Relaxed surfaces of InY3Bi4 (Pm-3m)

Miller indices refer to the conventional cell with roughly a = 6.3 Å. A slab's termination, or an adsorbate's site, needn't be the most stable one. Unless it was free, the lattice is the bulk crystal's, which may come from another functional.

A (100) slab (8 Bi, 2 In and 6 Y atoms), relaxed in r2SCAN with the first 8 atoms held:
16
Lattice="6.3403 0 0 0 6.3403 0 0 0 24.8105" pbc="T T F"
Bi 0 0 10.82
Y 3.17 0 10.82
Y 0 3.17 10.82
Bi 3.17 3.17 10.82
In 0 0 13.99
Bi 3.17 0 13.99
Bi 0 3.17 13.99
Y 3.17 3.17 13.99
Bi 3.17 0 7.522
Bi 0 3.17 7.522
In 0 0 7.769
Y 3.17 3.17 7.762
Y 3.17 0 17.039
Y 0 3.17 17.039
Bi 3.17 3.17 17.232
Bi 0 0 17.362

A (310) slab (24 Bi, 6 In and 18 Y atoms), relaxed in r2SCAN with the first 20 atoms held:
48
Lattice="6.3403 0 0 0 20.0498 0 0 0 29.3349" pbc="T T F"
In 0 2.005 12.662
Bi 3.17 2.005 12.662
Y 0 12.03 12.662
Bi 3.17 12.03 12.662
Bi 0 9.022 13.665
Y 3.17 9.022 13.665
Bi 0 19.047 13.665
Y 3.17 19.047 13.665
Y 0 6.015 14.667
Bi 3.17 6.015 14.667
In 0 16.04 14.667
Bi 3.17 16.04 14.667
Bi 0 3.007 15.67
Y 3.17 3.007 15.67
Bi 0 13.032 15.67
Y 3.17 13.032 15.67
Y 0 0 16.672
Bi 3.17 0 16.672
In 0 10.025 16.672
Bi 3.17 10.025 16.672
Bi 0 17.229 7.521
Y 3.17 16.697 7.987
Bi 3.17 13.76 8.583
In 0 14.525 8.722
Bi 0 11.299 9.439
Y 3.17 10.884 9.83
Bi 3.17 7.885 10.547
In 0 8.44 10.664
Y 0 17.82 10.694
Bi 3.17 18.064 10.673
Bi 0 5.041 11.523
Y 3.17 14.994 11.644
Bi 0 14.966 11.746
Y 3.17 4.995 11.796
Y 3.17 17.057 17.539
Bi 0 7.068 17.584
Y 3.17 7.004 17.66
Bi 0 17.169 17.885
Y 0 14.091 18.532
Bi 3.17 3.934 18.733
Bi 3.17 14.16 18.713
In 0 4.56 19.331
Y 3.17 11.153 19.507
Bi 0 11.262 19.88
Y 0 8.203 20.449
Bi 3.17 8.28 20.644
Y 3.17 5.378 21.391
Bi 0 5.435 22.148
